Relaxed structures from a DFT study of N on C's site at the Si core of the basal 30° Shockley partial in SiC (P63mc)

They can include metastable forms and reference structures, such as a clean host or a free molecule. Learned potentials proposed many of the starting structures, and made any amorphous part.

The defect in the perfect supercell (C447NSi448, charge +1), relaxed in r2SCAN:
896
Lattice="18.6574 -20.1532 -1.5388 18.6574 20.1532 1.5388 0 0 12.3107" pbc="T T T"
Si 17.758 -17.627 0.019
C 17.775 -15.755 -0.01
Si 15.987 -15.115 -0.002
Si 21.324 -15.115 0.005
C 15.995 -13.232 0
C 21.321 -13.232 -0.002
Si 14.214 -12.596 0
Si 19.547 -12.594 0.001
Si 24.878 -12.595 0
C 14.216 -10.704 0
C 19.546 -10.703 0
C 24.876 -10.702 0
Si 10.661 -10.078 0
Si 15.992 -10.077 0
Si 21.323 -10.077 0
Si 26.654 -10.077 0
C 10.661 -8.189 0
C 15.992 -8.19 0
C 21.323 -8.19 0
C 26.653 -8.189 0
Si 7.108 -7.559 0
Si 12.438 -7.558 0
Si 17.769 -7.558 0
Si 23.1 -7.558 0
Si 28.43 -7.558 0
C 7.107 -5.663 0
C 12.438 -5.664 0
C 17.769 -5.664 0
C 23.1 -5.664 0
C 28.43 -5.663 0
Si 5.331 -5.041 0
Si 10.662 -5.04 0
Si 15.992 -5.039 0
Si 21.323 -5.039 0
Si 26.653 -5.04 0
Si 31.983 -5.041 0
C 5.33 -3.15 0
C 10.661 -3.151 0
C 15.992 -3.151 0
C 21.323 -3.151 0
C 26.654 -3.151 0
C 31.984 -3.15 0
Si 3.557 -2.523 0
Si 8.885 -2.52 0
Si 14.215 -2.52 0
Si 19.546 -2.52 0
Si 24.876 -2.52 0
Si 30.205 -2.521 0
C 3.554 -0.625 0
C 8.884 -0.625 0
C 14.215 -0.625 0
C 19.546 -0.626 0
C 24.877 -0.625 0
C 30.209 -0.625 0
C 35.545 -0.608 0
Si 5.335 -0.003 0
Si 10.662 -0.002 0
Si 15.992 -0.002 0
Si 21.323 -0.001 0
Si 26.653 -0.001 0
Si 31.982 -0.002 0
C 18.66 -18.269 1.521
Si 20.437 -17.631 1.544
C 15.107 -15.741 1.537
C 20.435 -15.742 1.54
Si 18.662 -15.115 1.542
C 13.328 -13.228 1.539
C 18.656 -13.232 1.537
C 23.987 -13.228 1.538
Si 16.88 -12.595 1.54
Si 22.213 -12.596 1.539
C 11.55 -10.702 1.539
C 16.881 -10.703 1.539
C 22.211 -10.704 1.538
Si 13.326 -10.077 1.539
Si 18.657 -10.077 1.539
Si 23.989 -10.077 1.539
C 7.996 -8.189 1.539
C 13.327 -8.19 1.539
C 18.657 -8.19 1.539
C 23.988 -8.19 1.539
C 29.319 -8.189 1.539
Si 9.773 -7.558 1.539
Si 15.103 -7.558 1.539
Si 20.434 -7.558 1.539
Si 25.765 -7.558 1.539
C 9.773 -5.663 1.539
C 15.104 -5.664 1.539
C 20.434 -5.664 1.539
C 25.765 -5.664 1.539
C 31.096 -5.663 1.539
Si 7.997 -5.04 1.539
Si 13.327 -5.04 1.539
Si 18.657 -5.039 1.539
Si 23.988 -5.039 1.539
Si 29.318 -5.04 1.539
C 7.996 -3.151 1.539
C 13.326 -3.151 1.539
C 18.657 -3.152 1.539
C 23.988 -3.151 1.539
C 29.319 -3.151 1.539
Si 6.221 -2.521 1.539
Si 11.55 -2.52 1.539
Si 16.881 -2.52 1.539
Si 22.211 -2.52 1.539
Si 27.541 -2.52 1.539
Si 32.87 -2.522 1.539
C 0.885 -0.607 1.533
C 6.218 -0.625 1.539
C 11.549 -0.625 1.539
C 16.88 -0.625 1.539
C 22.212 -0.626 1.539
C 27.543 -0.625 1.539
C 32.875 -0.624 1.538
Si 2.672 -0.007 1.538
Si 7.998 -0.002 1.539
Si 13.327 -0.002 1.539
Si 18.657 -0.001 1.539
Si 23.988 -0.001 1.539
Si 29.318 -0.002 1.539
Si 34.646 -0.007 1.545
C 2.645 1.884 1.532
C 7.993 1.887 1.539
C 13.326 1.887 1.539
C 18.657 1.887 1.539
C 23.989 1.887 1.539
C 29.321 1.887 1.539
C 34.666 1.884 1.526
Si 4.443 2.521 1.535
Si 9.773 2.519 1.539
Si 15.104 2.518 1.539
Si 20.434 2.518 1.539
Si 25.765 2.519 1.539
Si 31.094 2.52 1.539
C 4.438 4.412 1.538
C 9.771 4.413 1.539
C 15.103 4.413 1.539
C 20.434 4.413 1.539
C 25.765 4.413 1.539
C 31.096 4.413 1.539
Si 7.997 5.038 1.539
Si 13.327 5.037 1.539
Si 18.657 5.037 1.539
Si 23.987 5.037 1.539
Si 29.316 5.038 1.539
C 7.995 6.926 1.539
C 13.326 6.926 1.539
C 18.657 6.926 1.539
C 23.988 6.926 1.539
C 29.319 6.926 1.539
Si 11.55 7.557 1.539
Si 16.881 7.556 1.539
Si 22.211 7.556 1.539
Si 27.541 7.557 1.539
C 11.55 9.452 1.539
C 16.881 9.452 1.539
C 22.211 9.452 1.539
C 27.542 9.451 1.539
Si 13.327 10.075 1.539
Si 18.657 10.074 1.539
Si 23.988 10.075 1.539
C 13.327 11.965 1.539
C 18.657 11.966 1.539
C 23.988 11.965 1.539
Si 15.103 12.594 1.539
Si 20.434 12.594 1.539
C 15.104 14.491 1.539
C 20.434 14.492 1.539
Si 18.657 15.11 1.539
C 18.657 17.006 1.539
Si 16.882 17.63 1.539
Si 18.657 20.122 1.539
Si 17.765 -17.632 3.079
C 17.77 -15.741 3.076
Si 15.991 -15.113 3.079
Si 21.326 -15.113 3.08
C 15.992 -13.228 3.078
C 21.322 -13.228 3.077
Si 14.214 -12.595 3.078
Si 19.546 -12.596 3.078
Si 24.878 -12.595 3.078
C 14.215 -10.702 3.078
C 19.545 -10.704 3.077
C 24.876 -10.702 3.078
Si 10.661 -10.078 3.078
Si 15.991 -10.077 3.078
Si 21.323 -10.077 3.078
Si 26.654 -10.077 3.078
C 10.661 -8.189 3.078
C 15.992 -8.19 3.078
C 21.323 -8.191 3.078
C 26.653 -8.189 3.078
Si 7.108 -7.559 3.078
Si 12.438 -7.558 3.078
Si 17.769 -7.558 3.078
Si 23.1 -7.558 3.078
Si 28.43 -7.558 3.078
C 7.107 -5.663 3.078
C 12.438 -5.664 3.078
C 17.769 -5.664 3.078
C 23.1 -5.664 3.078
C 28.43 -5.663 3.078
Si 5.331 -5.041 3.078
Si 10.662 -5.04 3.078
Si 15.992 -5.039 3.078
Si 21.323 -5.039 3.078
Si 26.653 -5.04 3.078
Si 31.983 -5.041 3.078
C 5.33 -3.15 3.077
C 10.661 -3.151 3.078
C 15.992 -3.151 3.078
C 21.323 -3.151 3.078
C 26.654 -3.151 3.078
C 31.985 -3.15 3.077
Si 3.555 -2.522 3.079
Si 8.885 -2.52 3.078
Si 14.215 -2.52 3.078
Si 19.546 -2.52 3.078
Si 24.876 -2.52 3.078
Si 30.206 -2.521 3.078
C 3.551 -0.624 3.077
C 8.883 -0.625 3.078
C 14.215 -0.625 3.078
C 19.546 -0.626 3.078
C 24.878 -0.625 3.078
C 30.209 -0.625 3.077
C 35.538 -0.625 3.078
Si 5.332 -0.003 3.077
Si 10.662 -0.002 3.078
Si 15.992 -0.002 3.078
Si 21.323 -0.001 3.078
Si 26.653 -0.001 3.078
Si 31.983 -0.003 3.078
C 5.322 1.887 3.075
C 10.66 1.887 3.078
C 15.992 1.887 3.078
C 21.323 1.887 3.078
C 26.655 1.887 3.078
C 31.992 1.887 3.074
Si 7.107 2.519 3.076
Si 12.438 2.518 3.078
Si 17.769 2.518 3.078
Si 23.1 2.518 3.078
Si 28.43 2.519 3.078
Si 33.763 2.521 3.08
C 7.105 4.413 3.077
C 12.437 4.413 3.078
C 17.769 4.413 3.078
C 23.1 4.413 3.078
C 28.431 4.413 3.078
Si 5.332 5.039 3.078
Si 10.662 5.037 3.078
Si 15.992 5.037 3.078
Si 21.323 5.037 3.078
Si 26.652 5.037 3.078
Si 31.982 5.039 3.078
C 10.661 6.926 3.078
C 15.992 6.926 3.078
C 21.323 6.926 3.078
C 26.654 6.926 3.078
Si 8.886 7.557 3.078
Si 14.215 7.556 3.078
Si 19.546 7.556 3.078
Si 24.876 7.557 3.078
Si 30.206 7.557 3.078
C 8.884 9.451 3.078
C 14.215 9.452 3.078
C 19.546 9.452 3.078
C 24.877 9.452 3.078
Si 10.662 10.075 3.078
Si 15.992 10.075 3.078
Si 21.323 10.075 3.078
Si 26.653 10.075 3.078
C 15.992 11.965 3.078
C 21.323 11.965 3.078
Si 12.438 12.594 3.078
Si 17.769 12.594 3.078
Si 23.1 12.595 3.078
C 17.769 14.492 3.078
C 23.099 14.492 3.078
Si 15.992 15.112 3.077
Si 21.323 15.112 3.078
C 15.993 17.007 3.076
C 21.321 17.007 3.077
Si 19.545 17.63 3.076
C 18.659 -18.267 4.617
Si 20.436 -17.632 4.616
C 15.106 -15.741 4.617
C 20.434 -15.74 4.617
Si 18.659 -15.114 4.617
C 13.327 -13.228 4.617
C 18.657 -13.229 4.617
C 23.987 -13.228 4.616
Si 16.88 -12.595 4.617
Si 22.213 -12.594 4.616
C 11.55 -10.702 4.617
C 16.88 -10.703 4.617
C 22.211 -10.702 4.617
Si 13.326 -10.077 4.617
Si 18.657 -10.077 4.617
Si 23.989 -10.077 4.617
C 7.996 -8.189 4.616
C 13.327 -8.19 4.617
C 18.657 -8.191 4.617
C 23.988 -8.19 4.617
C 29.319 -8.189 4.617
Si 9.773 -7.558 4.617
Si 15.103 -7.558 4.617
Si 20.434 -7.558 4.617
Si 25.765 -7.558 4.617
C 9.773 -5.663 4.617
C 15.104 -5.664 4.617
C 20.434 -5.664 4.617
C 25.765 -5.664 4.617
C 31.096 -5.663 4.616
Si 7.996 -5.04 4.617
Si 13.327 -5.04 4.617
Si 18.657 -5.039 4.617
Si 23.988 -5.039 4.617
Si 29.318 -5.04 4.617
C 7.995 -3.151 4.616
C 13.326 -3.151 4.617
C 18.657 -3.152 4.617
C 23.988 -3.151 4.617
C 29.319 -3.151 4.616
Si 6.22 -2.521 4.617
Si 11.55 -2.52 4.617
Si 16.881 -2.52 4.617
Si 22.211 -2.52 4.617
Si 27.541 -2.52 4.617
Si 32.871 -2.522 4.617
C 0.888 -0.624 4.615
C 6.217 -0.625 4.616
C 11.549 -0.625 4.617
C 16.88 -0.625 4.617
C 22.212 -0.625 4.617
C 27.544 -0.625 4.616
C 32.873 -0.625 4.616
Si 2.666 -0.002 4.617
Si 7.996 -0.002 4.616
Si 13.327 -0.002 4.617
Si 18.658 -0.002 4.617
Si 23.988 -0.001 4.617
Si 29.319 -0.002 4.616
Si 34.646 -0.004 4.619
C 2.663 1.887 4.615
C 7.992 1.887 4.615
C 13.325 1.887 4.617
C 18.657 1.887 4.617
C 23.989 1.887 4.617
C 29.323 1.887 4.616
C 34.652 1.886 4.615
Si 4.443 2.52 4.617
Si 9.772 2.519 4.616
Si 15.104 2.518 4.617
Si 20.434 2.518 4.617
Si 25.765 2.518 4.617
Si 31.097 2.519 4.616
C 4.442 4.413 4.617
C 9.771 4.413 4.616
C 15.103 4.413 4.617
C 20.434 4.413 4.617
C 25.766 4.413 4.617
C 31.098 4.413 4.616
Si 7.997 5.038 4.616
Si 13.327 5.037 4.617
Si 18.657 5.037 4.617
Si 23.988 5.037 4.617
Si 29.318 5.038 4.617
C 7.995 6.925 4.616
C 13.326 6.926 4.617
C 18.657 6.926 4.617
C 23.988 6.926 4.617
C 29.32 6.925 4.617
Si 11.55 7.557 4.617
Si 16.881 7.556 4.617
Si 22.211 7.556 4.617
Si 27.541 7.557 4.617
C 11.55 9.452 4.617
C 16.881 9.452 4.617
C 22.211 9.452 4.617
C 27.542 9.451 4.617
Si 13.327 10.075 4.617
Si 18.657 10.074 4.617
Si 23.988 10.075 4.617
C 13.327 11.965 4.617
C 18.657 11.965 4.616
C 23.988 11.965 4.616
Si 15.104 12.594 4.616
Si 20.434 12.594 4.617
C 15.104 14.492 4.616
C 20.434 14.492 4.616
Si 18.658 15.112 4.616
C 18.658 17.008 4.615
Si 16.879 17.63 4.618
Si 18.653 20.146 4.622
Si 17.765 -17.632 6.155
C 17.77 -15.741 6.157
Si 15.991 -15.113 6.155
Si 21.326 -15.113 6.153
C 15.992 -13.228 6.156
C 21.322 -13.228 6.156
Si 14.214 -12.595 6.155
Si 19.546 -12.596 6.155
Si 24.878 -12.595 6.155
C 14.215 -10.702 6.155
C 19.545 -10.704 6.156
C 24.876 -10.702 6.156
Si 10.661 -10.077 6.155
Si 15.991 -10.077 6.155
Si 21.323 -10.077 6.156
Si 26.654 -10.077 6.155
C 10.661 -8.189 6.155
C 15.992 -8.19 6.155
C 21.323 -8.191 6.156
C 26.653 -8.189 6.155
Si 7.108 -7.559 6.155
Si 12.438 -7.558 6.155
Si 17.769 -7.558 6.155
Si 23.1 -7.558 6.155
Si 28.43 -7.558 6.155
C 7.107 -5.663 6.155
C 12.438 -5.664 6.155
C 17.769 -5.664 6.155
C 23.1 -5.664 6.155
C 28.431 -5.663 6.155
Si 5.332 -5.041 6.155
Si 10.661 -5.04 6.155
Si 15.992 -5.039 6.155
Si 21.323 -5.039 6.155
Si 26.653 -5.04 6.155
Si 31.983 -5.041 6.155
C 5.33 -3.15 6.155
C 10.661 -3.151 6.155
C 15.992 -3.151 6.155
C 21.323 -3.151 6.155
C 26.654 -3.151 6.155
C 31.985 -3.151 6.155
Si 3.555 -2.522 6.155
Si 8.885 -2.52 6.155
Si 14.215 -2.52 6.155
Si 19.546 -2.52 6.155
Si 24.876 -2.52 6.155
Si 30.206 -2.521 6.155
C 3.552 -0.624 6.155
C 8.882 -0.625 6.155
C 14.215 -0.625 6.155
C 19.546 -0.626 6.155
C 24.878 -0.625 6.155
C 30.208 -0.625 6.155
C 35.538 -0.625 6.155
Si 5.332 -0.002 6.155
Si 10.661 -0.001 6.155
Si 15.992 -0.002 6.155
Si 21.323 -0.001 6.155
Si 26.654 -0.001 6.155
Si 31.982 -0.003 6.155
C 5.328 1.887 6.155
C 10.659 1.887 6.155
C 15.992 1.887 6.155
C 21.323 1.887 6.155
C 26.656 1.887 6.155
C 31.987 1.887 6.155
Si 7.108 2.519 6.155
Si 12.438 2.518 6.155
Si 17.769 2.518 6.155
Si 23.1 2.518 6.155
Si 28.432 2.519 6.155
Si 33.76 2.52 6.155
C 7.107 4.413 6.155
C 12.437 4.413 6.155
C 17.769 4.413 6.155
C 23.1 4.413 6.155
C 28.432 4.413 6.155
Si 5.333 5.039 6.155
Si 10.661 5.037 6.155
Si 15.992 5.037 6.155
Si 21.323 5.037 6.155
Si 26.653 5.037 6.155
Si 31.983 5.039 6.155
C 10.661 6.926 6.155
C 15.992 6.926 6.155
C 21.323 6.926 6.155
C 26.654 6.926 6.155
Si 8.885 7.557 6.155
Si 14.215 7.556 6.155
Si 19.546 7.556 6.155
Si 24.876 7.557 6.155
Si 30.206 7.558 6.155
C 8.884 9.451 6.155
C 14.215 9.452 6.155
C 19.546 9.452 6.155
C 24.877 9.452 6.155
Si 10.662 10.075 6.155
Si 15.992 10.075 6.155
Si 21.323 10.074 6.155
Si 26.653 10.075 6.155
C 15.992 11.965 6.155
C 21.323 11.965 6.155
Si 12.438 12.594 6.155
Si 17.769 12.594 6.155
Si 23.1 12.594 6.155
C 17.769 14.492 6.155
C 23.099 14.491 6.155
Si 15.992 15.111 6.155
Si 21.324 15.112 6.156
C 15.992 17.003 6.155
C 21.323 17.004 6.155
Si 19.547 17.631 6.156
C 18.661 -18.269 7.712
Si 20.437 -17.631 7.689
C 15.107 -15.741 7.696
C 20.435 -15.742 7.693
Si 18.662 -15.115 7.691
C 13.328 -13.228 7.694
C 18.656 -13.232 7.697
C 23.987 -13.228 7.695
Si 16.88 -12.595 7.693
Si 22.213 -12.596 7.694
C 11.55 -10.702 7.694
C 16.881 -10.704 7.694
C 22.211 -10.704 7.695
Si 13.326 -10.077 7.694
Si 18.657 -10.077 7.694
Si 23.989 -10.077 7.694
C 7.996 -8.189 7.694
C 13.327 -8.19 7.694
C 18.657 -8.19 7.694
C 23.988 -8.19 7.694
C 29.319 -8.189 7.694
Si 9.773 -7.558 7.694
Si 15.103 -7.558 7.694
Si 20.434 -7.558 7.694
Si 25.765 -7.558 7.694
C 9.773 -5.663 7.694
C 15.104 -5.664 7.694
C 20.434 -5.664 7.694
C 25.765 -5.664 7.694
C 31.096 -5.663 7.694
Si 7.996 -5.04 7.694
Si 13.327 -5.04 7.694
Si 18.657 -5.039 7.694
Si 23.988 -5.039 7.694
Si 29.318 -5.04 7.694
C 7.995 -3.151 7.694
C 13.326 -3.151 7.694
C 18.657 -3.152 7.694
C 23.988 -3.151 7.694
C 29.319 -3.151 7.694
Si 6.22 -2.521 7.694
Si 11.55 -2.52 7.694
Si 16.881 -2.52 7.694
Si 22.211 -2.52 7.694
Si 27.541 -2.52 7.694
Si 32.871 -2.522 7.694
C 0.888 -0.624 7.695
C 6.217 -0.625 7.695
C 11.549 -0.625 7.694
C 16.88 -0.625 7.694
C 22.212 -0.625 7.694
C 27.544 -0.625 7.694
C 32.873 -0.625 7.694
Si 2.666 -0.002 7.693
Si 7.997 -0.002 7.694
Si 13.327 -0.002 7.694
Si 18.657 -0.001 7.694
Si 23.988 -0.001 7.694
Si 29.319 -0.002 7.694
Si 34.646 -0.004 7.692
C 2.663 1.887 7.695
C 7.992 1.887 7.695
C 13.325 1.887 7.694
C 18.657 1.887 7.694
C 23.989 1.887 7.694
C 29.323 1.887 7.695
C 34.652 1.886 7.696
Si 4.443 2.52 7.694
Si 9.772 2.519 7.695
Si 15.104 2.518 7.694
Si 20.434 2.518 7.694
Si 25.765 2.518 7.694
Si 31.097 2.519 7.695
C 4.442 4.413 7.694
C 9.771 4.413 7.694
C 15.103 4.413 7.694
C 20.434 4.413 7.694
C 25.766 4.413 7.694
C 31.098 4.413 7.695
Si 7.997 5.038 7.694
Si 13.327 5.037 7.694
Si 18.657 5.037 7.694
Si 23.988 5.037 7.694
Si 29.318 5.038 7.694
C 7.995 6.925 7.694
C 13.326 6.926 7.694
C 18.657 6.926 7.694
C 23.988 6.926 7.694
C 29.32 6.925 7.694
Si 11.55 7.557 7.694
Si 16.881 7.556 7.694
Si 22.211 7.556 7.694
Si 27.541 7.557 7.694
C 11.55 9.452 7.694
C 16.881 9.452 7.694
C 22.211 9.452 7.694
C 27.542 9.451 7.694
Si 13.327 10.075 7.694
Si 18.657 10.075 7.694
Si 23.988 10.075 7.694
C 13.327 11.964 7.694
C 18.657 11.965 7.694
C 23.988 11.964 7.694
Si 15.103 12.594 7.694
Si 20.434 12.594 7.694
C 15.104 14.49 7.694
C 20.434 14.491 7.694
Si 18.658 15.112 7.694
C 18.658 17.004 7.694
Si 16.88 17.631 7.694
Si 18.656 20.149 7.694
Si 17.758 -17.628 9.214
C 17.776 -15.755 9.244
Si 15.987 -15.115 9.235
Si 21.324 -15.115 9.228
C 15.995 -13.232 9.233
C 21.321 -13.232 9.235
Si 14.214 -12.596 9.233
Si 19.547 -12.594 9.232
Si 24.878 -12.595 9.233
C 14.216 -10.704 9.233
C 19.546 -10.703 9.233
C 24.876 -10.702 9.233
Si 10.661 -10.077 9.233
Si 15.992 -10.077 9.233
Si 21.323 -10.077 9.233
Si 26.654 -10.077 9.233
C 10.661 -8.189 9.233
C 15.992 -8.19 9.233
C 21.323 -8.19 9.233
C 26.653 -8.189 9.233
Si 7.108 -7.559 9.233
Si 12.438 -7.558 9.233
Si 17.769 -7.558 9.233
Si 23.1 -7.558 9.233
Si 28.43 -7.558 9.233
C 7.107 -5.663 9.233
C 12.438 -5.664 9.233
C 17.769 -5.664 9.233
C 23.1 -5.664 9.233
C 28.43 -5.663 9.233
Si 5.331 -5.041 9.233
Si 10.662 -5.04 9.233
Si 15.992 -5.039 9.233
Si 21.323 -5.039 9.233
Si 26.653 -5.04 9.233
Si 31.983 -5.041 9.233
C 5.33 -3.15 9.233
C 10.661 -3.151 9.233
C 15.992 -3.151 9.233
C 21.323 -3.151 9.233
C 26.654 -3.151 9.233
C 31.985 -3.15 9.233
Si 3.555 -2.522 9.232
Si 8.885 -2.52 9.233
Si 14.215 -2.52 9.233
Si 19.546 -2.52 9.233
Si 24.876 -2.52 9.233
Si 30.206 -2.521 9.233
C 3.551 -0.624 9.234
C 8.883 -0.625 9.233
C 14.215 -0.625 9.233
C 19.546 -0.626 9.233
C 24.878 -0.625 9.233
C 30.209 -0.625 9.234
C 35.538 -0.625 9.232
Si 5.332 -0.003 9.233
Si 10.662 -0.002 9.233
Si 15.992 -0.002 9.233
Si 21.323 -0.001 9.233
Si 26.653 -0.001 9.233
Si 31.983 -0.003 9.233
C 5.322 1.887 9.236
C 10.66 1.887 9.233
C 15.992 1.887 9.233
C 21.323 1.887 9.233
C 26.655 1.887 9.233
C 31.992 1.887 9.237
Si 7.107 2.519 9.235
Si 12.438 2.518 9.233
Si 17.769 2.518 9.233
Si 23.1 2.518 9.233
Si 28.43 2.519 9.233
Si 33.763 2.521 9.231
C 7.105 4.413 9.234
C 12.437 4.413 9.233
C 17.769 4.413 9.233
C 23.1 4.413 9.233
C 28.431 4.413 9.233
Si 5.332 5.039 9.232
Si 10.662 5.037 9.233
Si 15.992 5.037 9.233
Si 21.323 5.037 9.233
Si 26.652 5.037 9.233
Si 31.982 5.039 9.233
C 10.661 6.926 9.233
C 15.992 6.926 9.233
C 21.323 6.926 9.233
C 26.654 6.926 9.233
Si 8.886 7.557 9.233
Si 14.215 7.556 9.233
Si 19.546 7.556 9.233
Si 24.876 7.557 9.233
Si 30.206 7.557 9.233
C 8.884 9.451 9.233
C 14.215 9.452 9.233
C 19.546 9.452 9.233
C 24.877 9.452 9.233
Si 10.662 10.075 9.233
Si 15.992 10.075 9.233
Si 21.323 10.075 9.233
Si 26.653 10.075 9.233
C 15.992 11.965 9.233
C 21.323 11.965 9.233
Si 12.438 12.594 9.233
Si 17.769 12.594 9.233
Si 23.1 12.594 9.233
C 17.77 14.492 9.233
C 23.099 14.491 9.233
Si 15.992 15.111 9.233
Si 21.324 15.112 9.233
C 15.992 17.003 9.233
C 21.323 17.004 9.233
Si 19.547 17.631 9.232
N 18.657 -18.268 10.772
Si 20.455 -17.627 10.772
C 20.421 -15.755 10.772
C 15.103 -15.742 10.772
Si 18.657 -15.105 10.772
C 13.328 -13.228 10.772
C 18.657 -13.229 10.772
C 23.987 -13.228 10.772
Si 16.879 -12.594 10.772
Si 22.213 -12.595 10.772
C 11.55 -10.702 10.772
C 16.881 -10.703 10.772
C 22.211 -10.703 10.772
Si 13.326 -10.078 10.772
Si 18.657 -10.076 10.772
Si 23.989 -10.077 10.772
C 7.996 -8.189 10.772
C 13.327 -8.19 10.772
C 18.657 -8.19 10.772
C 23.988 -8.19 10.772
C 29.319 -8.189 10.772
Si 9.773 -7.558 10.772
Si 15.103 -7.558 10.772
Si 20.434 -7.558 10.772
Si 25.765 -7.558 10.772
C 9.773 -5.663 10.772
C 15.104 -5.664 10.772
C 20.434 -5.664 10.772
C 25.765 -5.664 10.772
C 31.096 -5.663 10.772
Si 7.997 -5.04 10.772
Si 13.327 -5.04 10.772
Si 18.657 -5.039 10.772
Si 23.988 -5.039 10.772
Si 29.318 -5.04 10.772
C 7.996 -3.151 10.772
C 13.326 -3.151 10.772
C 18.657 -3.151 10.772
C 23.988 -3.151 10.772
C 29.319 -3.151 10.772
Si 6.221 -2.521 10.771
Si 11.55 -2.52 10.772
Si 16.881 -2.52 10.772
Si 22.211 -2.52 10.772
Si 27.541 -2.52 10.772
Si 32.87 -2.522 10.772
C 0.885 -0.608 10.778
C 6.218 -0.625 10.772
C 11.549 -0.625 10.772
C 16.88 -0.625 10.772
C 22.212 -0.625 10.772
C 27.543 -0.625 10.772
C 32.875 -0.624 10.773
Si 2.672 -0.007 10.772
Si 7.998 -0.002 10.772
Si 13.327 -0.002 10.772
Si 18.657 -0.001 10.772
Si 23.988 -0.001 10.772
Si 29.318 -0.002 10.772
Si 34.646 -0.007 10.766
C 2.645 1.884 10.779
C 7.993 1.887 10.772
C 13.326 1.887 10.772
C 18.657 1.887 10.772
C 23.989 1.887 10.772
C 29.321 1.887 10.772
C 34.666 1.884 10.785
Si 4.443 2.521 10.775
Si 9.773 2.519 10.772
Si 15.104 2.518 10.772
Si 20.434 2.518 10.772
Si 25.765 2.519 10.772
Si 31.094 2.52 10.772
C 4.438 4.412 10.773
C 9.772 4.413 10.772
C 15.103 4.413 10.772
C 20.434 4.413 10.772
C 25.765 4.413 10.772
C 31.096 4.413 10.772
Si 7.997 5.038 10.772
Si 13.327 5.037 10.772
Si 18.657 5.037 10.772
Si 23.987 5.037 10.772
Si 29.317 5.038 10.772
C 7.996 6.926 10.772
C 13.326 6.926 10.772
C 18.657 6.926 10.772
C 23.988 6.926 10.772
C 29.319 6.926 10.772
Si 11.55 7.557 10.772
Si 16.881 7.556 10.772
Si 22.211 7.556 10.772
Si 27.541 7.557 10.772
C 11.55 9.452 10.772
C 16.881 9.452 10.772
C 22.211 9.452 10.772
C 27.542 9.451 10.772
Si 13.327 10.075 10.772
Si 18.657 10.074 10.772
Si 23.988 10.075 10.772
C 13.327 11.965 10.772
C 18.657 11.965 10.772
C 23.988 11.965 10.772
Si 15.104 12.594 10.772
Si 20.434 12.594 10.772
C 15.104 14.492 10.773
C 20.434 14.492 10.772
Si 18.658 15.112 10.772
C 18.658 17.007 10.773
Si 16.879 17.63 10.77
Si 18.653 20.146 10.767
C 5.326 1.886 12.311
C 10.66 1.887 12.311
C 15.992 1.887 12.311
C 21.323 1.887 12.311
C 26.655 1.887 12.311
C 31.988 1.887 12.311
Si 7.109 2.519 12.311
Si 12.438 2.518 12.311
Si 17.769 2.518 12.311
Si 23.1 2.518 12.311
Si 28.43 2.519 12.311
Si 33.755 2.522 12.311
C 7.105 4.413 12.311
C 12.437 4.413 12.311
C 17.769 4.413 12.311
C 23.1 4.413 12.311
C 28.431 4.413 12.311
Si 5.333 5.04 12.311
Si 10.662 5.037 12.311
Si 15.992 5.037 12.311
Si 21.322 5.037 12.311
Si 26.652 5.037 12.311
Si 31.979 5.039 12.311
C 10.661 6.926 12.311
C 15.992 6.926 12.311
C 21.323 6.926 12.311
C 26.654 6.926 12.311
Si 8.886 7.557 12.311
Si 14.216 7.556 12.311
Si 19.546 7.556 12.311
Si 24.876 7.557 12.311
Si 30.205 7.558 12.311
C 8.884 9.451 12.311
C 14.215 9.452 12.311
C 19.546 9.452 12.311
C 24.877 9.452 12.311
Si 10.662 10.075 12.311
Si 15.992 10.075 12.311
Si 21.323 10.075 12.311
Si 26.653 10.075 12.311
C 15.992 11.965 12.311
C 21.323 11.965 12.311
Si 12.438 12.594 12.311
Si 17.769 12.594 12.311
Si 23.1 12.595 12.311
C 17.769 14.492 12.311
C 23.099 14.492 12.311
Si 15.992 15.112 12.311
Si 21.323 15.112 12.31
C 15.993 17.007 12.312
C 21.321 17.007 12.311
Si 19.545 17.63 12.312
